Relaxed structures: P-62m TaN(10-10) on Fddd Ag2SeO4(001)

2 cells of TaN(10-10) on 1 of Ag2SeO4(001), with [0001] along [100]; the film is strained by +2.5% and +0.1% in the plane and −0.6% along its normal. The learned potential PET-MAD placed the film on the substrate, for up to three pairs of terminations. DFT then relaxed up to 6 Å on each side of the interface, with the rest of the substrate held and the rest of the film rigid, and the same atoms of each slab alone.

The interface (14 Ag, 18 N, 28 O, 7 Se and 18 Ta atoms), relaxed in r2SCAN+rVV10:
85
Lattice="5.9573 0 0 -2.9787 5.1951 0 0 0 48" pbc="T T F"
O 0.94 1.032 6.513
O 2.039 4.182 6.51
Se 0 0.008 7.409
Ag 2.904 1.873 7.506
Ag 0.074 3.35 7.502
O 4.977 0.986 8.354
O -2 4.221 8.35
O 2.433 1.611 9.837
O 0.542 3.586 9.839
Ag 4.515 0.735 10.7
Ag -1.539 4.465 10.697
Se 1.488 2.599 10.776
O 0.554 1.604 11.719
O 2.425 3.591 11.719
O 3.914 0.993 13.037
O -0.936 4.202 13.037
Se 2.979 0 13.993
Ag 0 1.893 13.993
Ag 2.979 3.302 13.993
O 2.043 0.993 14.95
O 0.936 4.202 14.95
O -0.554 1.604 16.268
O 3.532 3.591 16.268
Ag 1.489 0.704 17.224
Se -1.489 2.598 17.224
Ag 1.489 4.491 17.224
O 3.532 1.604 18.181
O -0.554 3.591 18.181
O 0.936 0.993 19.499
O 2.043 4.202 19.499
Se 0 0 20.456
Ag 2.979 1.893 20.456
Ag 0 3.302 20.456
O 5.022 0.993 21.412
O -2.043 4.202 21.412
O 2.425 1.604 22.73
O 0.554 3.591 22.73
Ag 4.453 0.784 23.729
Se 1.466 2.578 23.662
Ag -1.451 4.407 23.697
O 0.532 1.629 24.636
O 2.467 3.541 24.594
O -0.811 4.483 26.045
O 3.978 1.214 26.127
Se 2.411 0.848 26.627
Ag 2.464 4.387 26.599
Ag -1.23 2.755 27.718
O -0.138 0.342 28.414
O 2.775 0.391 28.401
Ta -1.689 5.172 29.826
Ta 1.376 5.155 29.793
N -1.64 3.224 29.87
N 1.329 3.233 29.887
Ta -0.149 2.754 31.29
Ta 2.813 2.752 31.274
N 1.33 1.115 31.505
N 4.309 1.105 31.486
N -1.65 3.74 32.527
N 1.333 3.739 32.54
Ta 2.821 0.117 32.76
Ta 5.796 0.116 32.757
N 1.33 0.685 34.254
N 4.311 0.689 34.253
Ta 1.33 2.717 34.273
Ta 4.31 2.721 34.267
Ta 2.82 0.143 35.742
Ta 5.799 0.143 35.742
N -1.648 3.75 36.011
N 1.331 3.75 36.011
N 1.332 1.153 36.967
N 4.31 1.153 36.967
Ta -0.159 2.731 37.24
Ta 2.82 2.731 37.24
Ta 1.332 0.128 38.707
Ta 4.311 0.128 38.707
N -1.648 3.282 38.742
N 1.331 3.282 38.742
Ta -0.156 2.676 40.219
Ta 2.823 2.676 40.219
N 1.331 1.104 40.573
N 4.31 1.104 40.573
Ta -0.161 5.091 41.45
Ta 2.818 5.091 41.45
N -1.646 3.665 41.5
N 1.333 3.665 41.5

The strained slab of P-62m TaN(10-10) alone (18 N and 18 Ta atoms), relaxed in r2SCAN+rVV10:
36
Lattice="5.9573 0 0 -2.9787 5.1951 0 0 0 25.6" pbc="T T F"
Ta 1.321 0.044 6.999
Ta 4.3 0.044 6.998
N -1.657 3.329 7.059
N 1.322 3.33 7.059
Ta -0.166 2.777 8.416
Ta 2.812 2.777 8.416
N 1.324 1.131 8.678
N 4.302 1.131 8.678
N -1.655 3.756 9.711
N 1.323 3.756 9.711
Ta 2.812 0.132 9.938
Ta 5.791 0.132 9.938
N 1.324 0.699 11.428
N 4.302 0.699 11.428
Ta 1.323 2.732 11.44
Ta 4.302 2.732 11.44
Ta 2.813 0.148 12.916
Ta 5.792 0.148 12.916
N -1.655 3.755 13.184
N 1.324 3.755 13.184
N 1.325 1.158 14.141
N 4.303 1.158 14.141
Ta -0.166 2.736 14.414
Ta 2.813 2.736 14.414
Ta 1.325 0.133 15.881
Ta 4.304 0.133 15.881
N -1.655 3.287 15.916
N 1.324 3.287 15.916
Ta -0.163 2.681 17.393
Ta 2.816 2.681 17.393
N 1.325 1.109 17.747
N 4.303 1.109 17.747
Ta -0.168 5.096 18.624
Ta 2.811 5.096 18.624
N -1.653 3.67 18.674
N 1.326 3.67 18.674

The interface (14 Ag, 18 N, 28 O, 7 Se and 18 Ta atoms), relaxed in r2SCAN+rVV10:
85
Lattice="5.9573 0 0 -2.9787 5.1951 0 0 0 50.4" pbc="T T F"
O 0.94 1.032 7.672
O 2.039 4.182 7.668
Se 0 0.008 8.567
Ag 2.904 1.873 8.665
Ag 0.074 3.35 8.661
O 4.977 0.986 9.513
O -2 4.221 9.509
O 2.433 1.611 10.996
O 0.542 3.586 10.997
Ag 4.515 0.735 11.858
Se 1.488 2.599 11.934
Ag -1.539 4.465 11.856
O 0.554 1.604 12.877
O 2.425 3.591 12.877
O 3.914 0.993 14.196
O -0.936 4.202 14.196
Se 2.979 0 15.152
Ag 0 1.893 15.152
Ag 2.979 3.302 15.152
O 2.043 0.993 16.108
O 0.936 4.202 16.108
O -0.554 1.604 17.427
O 3.532 3.591 17.427
Ag 1.489 0.704 18.383
Se -1.489 2.598 18.383
Ag 1.489 4.491 18.383
O 3.532 1.604 19.339
O -0.554 3.591 19.339
O 0.936 0.993 20.658
O 2.043 4.202 20.658
Se 0 0 21.614
Ag 2.979 1.893 21.614
Ag 0 3.302 21.614
O 5.022 0.993 22.57
O -2.043 4.202 22.57
O 2.425 1.604 23.889
O 0.554 3.591 23.889
Ag 4.546 0.765 24.847
Se 1.506 2.618 24.826
Ag -1.429 4.487 24.835
O 2.514 3.59 25.728
O 0.586 1.722 25.868
O 4.204 0.819 27.159
O -0.895 4.402 27.156
Se 2.629 0.71 27.701
Ag 2.67 3.669 27.977
Ag -0.107 2.373 28.257
O 2.945 0.297 29.42
O 0.034 0.262 29.453
N -0.004 3.131 30.407
N 2.96 3.107 30.43
Ta -1.532 4.567 30.617
Ta 1.521 4.576 30.596
N 2.969 0.104 32.038
N -0.011 0.099 32.063
Ta -0.011 2.137 32.09
Ta 2.967 2.128 32.114
Ta -1.498 4.754 33.574
Ta 1.476 4.754 33.572
N -0.011 3.175 33.839
N 2.966 3.178 33.851
N -0.011 0.577 34.792
N 2.967 0.578 34.791
Ta 1.477 2.153 35.058
Ta 4.457 2.152 35.057
N -0.013 2.72 36.543
N 2.966 2.72 36.543
Ta -0.011 4.738 36.541
Ta 2.968 4.738 36.541
Ta 1.476 2.148 38.039
Ta 4.455 2.148 38.039
N -0.013 0.571 38.278
N 2.966 0.571 38.278
N -0.012 3.157 39.295
N 2.967 3.157 39.295
Ta -1.502 4.748 39.501
Ta 1.476 4.748 39.501
N -0.013 0.114 41.002
N 2.966 0.114 41.002
Ta -0.011 2.132 41.07
Ta 2.968 2.132 41.07
Ta -1.501 4.517 42.336
Ta 1.478 4.517 42.336
N -0.01 3.236 42.73
N 2.968 3.236 42.73

The strained slab of P-62m TaN(10-10) alone (18 N and 18 Ta atoms), relaxed in r2SCAN+rVV10:
36
Lattice="5.9573 0 0 -2.9787 5.1951 0 0 0 25.6" pbc="T T F"
N -0.022 3.464 6.526
N 2.956 3.464 6.526
Ta -1.51 4.606 7.031
Ta 1.468 4.606 7.031
Ta -0.019 2.214 8.226
Ta 2.959 2.214 8.226
N -0.021 0.2 8.41
N 2.958 0.2 8.41
Ta -1.511 4.803 9.866
Ta 1.468 4.803 9.866
N -0.022 3.176 10.04
N 2.957 3.176 10.04
N -0.022 0.621 11.069
N 2.957 0.621 11.069
Ta 1.467 2.191 11.302
Ta 4.446 2.191 11.302
N -0.022 2.752 12.802
N 2.956 2.752 12.802
Ta -0.021 4.77 12.799
Ta 2.958 4.77 12.799
Ta 1.467 2.18 14.298
Ta 4.445 2.18 14.298
N -0.023 0.604 14.537
N 2.956 0.604 14.537
N -0.022 3.189 15.554
N 2.957 3.189 15.554
Ta -1.512 4.78 15.76
Ta 1.467 4.78 15.76
N -0.023 0.146 17.261
N 2.956 0.146 17.261
Ta -0.021 2.164 17.329
Ta 2.958 2.164 17.329
Ta -1.511 4.549 18.595
Ta 1.468 4.549 18.595
N -0.02 3.268 18.989
N 2.958 3.268 18.989

The interface (14 Ag, 18 N, 28 O, 7 Se and 18 Ta atoms), relaxed in r2SCAN+rVV10:
85
Lattice="5.9573 0 0 -2.9787 5.1951 0 0 0 50.4" pbc="T T F"
O 0.94 1.032 7.632
O 2.039 4.182 7.629
Se 0 0.008 8.527
Ag 2.904 1.873 8.625
Ag 0.074 3.35 8.621
O 4.977 0.986 9.473
O -2 4.221 9.469
O 2.433 1.611 10.956
O 0.542 3.586 10.957
Ag 4.515 0.735 11.818
Ag -1.539 4.465 11.816
Se 1.488 2.599 11.895
O 0.554 1.604 12.837
O 2.425 3.591 12.837
O 3.914 0.993 14.156
O -0.936 4.202 14.156
Se 2.979 0 15.112
Ag 0 1.893 15.112
Ag 2.979 3.302 15.112
O 2.043 0.993 16.068
O 0.936 4.202 16.068
O -0.554 1.604 17.387
O 3.532 3.591 17.387
Ag 1.489 0.704 18.343
Se -1.489 2.598 18.343
Ag 1.489 4.491 18.343
O 3.532 1.604 19.299
O -0.554 3.591 19.299
O 0.936 0.993 20.618
O 2.043 4.202 20.618
Se 0 0 21.574
Ag 2.979 1.893 21.574
Ag 0 3.302 21.574
O 5.022 0.993 22.531
O -2.043 4.202 22.531
O 2.425 1.604 23.849
O 0.554 3.591 23.849
Se 1.47 2.587 24.779
Ag -1.434 4.444 24.8
Ag 4.455 0.83 24.896
O 2.488 3.561 25.682
O 0.547 1.658 25.783
O -0.736 4.516 27.081
O 4.007 1.284 27.358
Ag 2.536 4.257 27.704
Se 2.443 0.824 27.788
Ag -0.884 2.538 28.965
O 2.75 0.233 29.485
O 5.769 0.175 29.501
Ta 1.309 4.809 30.842
Ta -1.742 4.803 30.864
N -0.232 3.268 31.012
N 2.74 3.278 31.09
N -0.227 0.7 32.033
N 2.754 0.683 32.009
Ta 1.267 2.269 32.313
Ta 4.233 2.264 32.313
N -0.228 2.831 33.781
N 2.749 2.821 33.795
Ta -0.228 4.865 33.769
Ta 2.752 4.86 33.774
Ta 1.259 2.272 35.275
Ta 4.24 2.273 35.275
N -0.229 0.695 35.533
N 2.751 0.695 35.534
N -0.228 3.29 36.489
N 2.75 3.29 36.489
Ta -1.718 4.877 36.756
Ta 1.26 4.877 36.756
Ta -0.227 2.256 38.234
Ta 2.752 2.256 38.234
N 2.75 0.237 38.26
N 5.729 0.237 38.26
Ta -1.717 4.857 39.739
Ta 1.261 4.857 39.739
N -0.228 3.274 39.957
N 2.751 3.274 39.957
N -0.226 0.648 41.04
N 2.753 0.648 41.04
Ta 1.264 2.312 41.259
Ta 4.242 2.312 41.259
N -0.228 2.94 42.596
N 2.75 2.94 42.596
Ta -0.218 4.819 42.747
Ta 2.761 4.819 42.747

The strained slab of P-62m TaN(10-10) alone (18 N and 18 Ta atoms), relaxed in r2SCAN+rVV10:
36
Lattice="5.9573 0 0 -2.9787 5.1951 0 0 0 25.6" pbc="T T F"
Ta -1.717 4.711 6.937
Ta 1.262 4.711 6.937
N -0.226 3.291 7.043
N 2.753 3.291 7.043
N -0.226 0.695 7.883
N 2.752 0.695 7.883
Ta 1.264 2.23 8.243
Ta 4.243 2.23 8.243
N -0.226 2.802 9.726
N 2.752 2.802 9.726
Ta -0.225 4.842 9.691
Ta 2.753 4.842 9.691
Ta 1.263 2.23 11.209
Ta 4.242 2.23 11.209
N -0.226 0.652 11.46
N 2.753 0.652 11.46
N -0.226 3.246 12.42
N 2.753 3.246 12.42
Ta -1.716 4.834 12.687
Ta 1.263 4.834 12.687
N 2.753 0.194 14.19
N 5.731 0.194 14.19
Ta -0.224 2.213 14.164
Ta 2.754 2.213 14.164
Ta -1.715 4.813 15.669
Ta 1.264 4.813 15.669
N -0.225 3.231 15.888
N 2.753 3.231 15.888
N -0.224 0.605 16.971
N 2.755 0.605 16.971
Ta 1.266 2.269 17.189
Ta 4.245 2.269 17.189
N -0.226 2.897 18.527
N 2.753 2.897 18.527
Ta -0.215 4.776 18.677
Ta 2.764 4.776 18.677
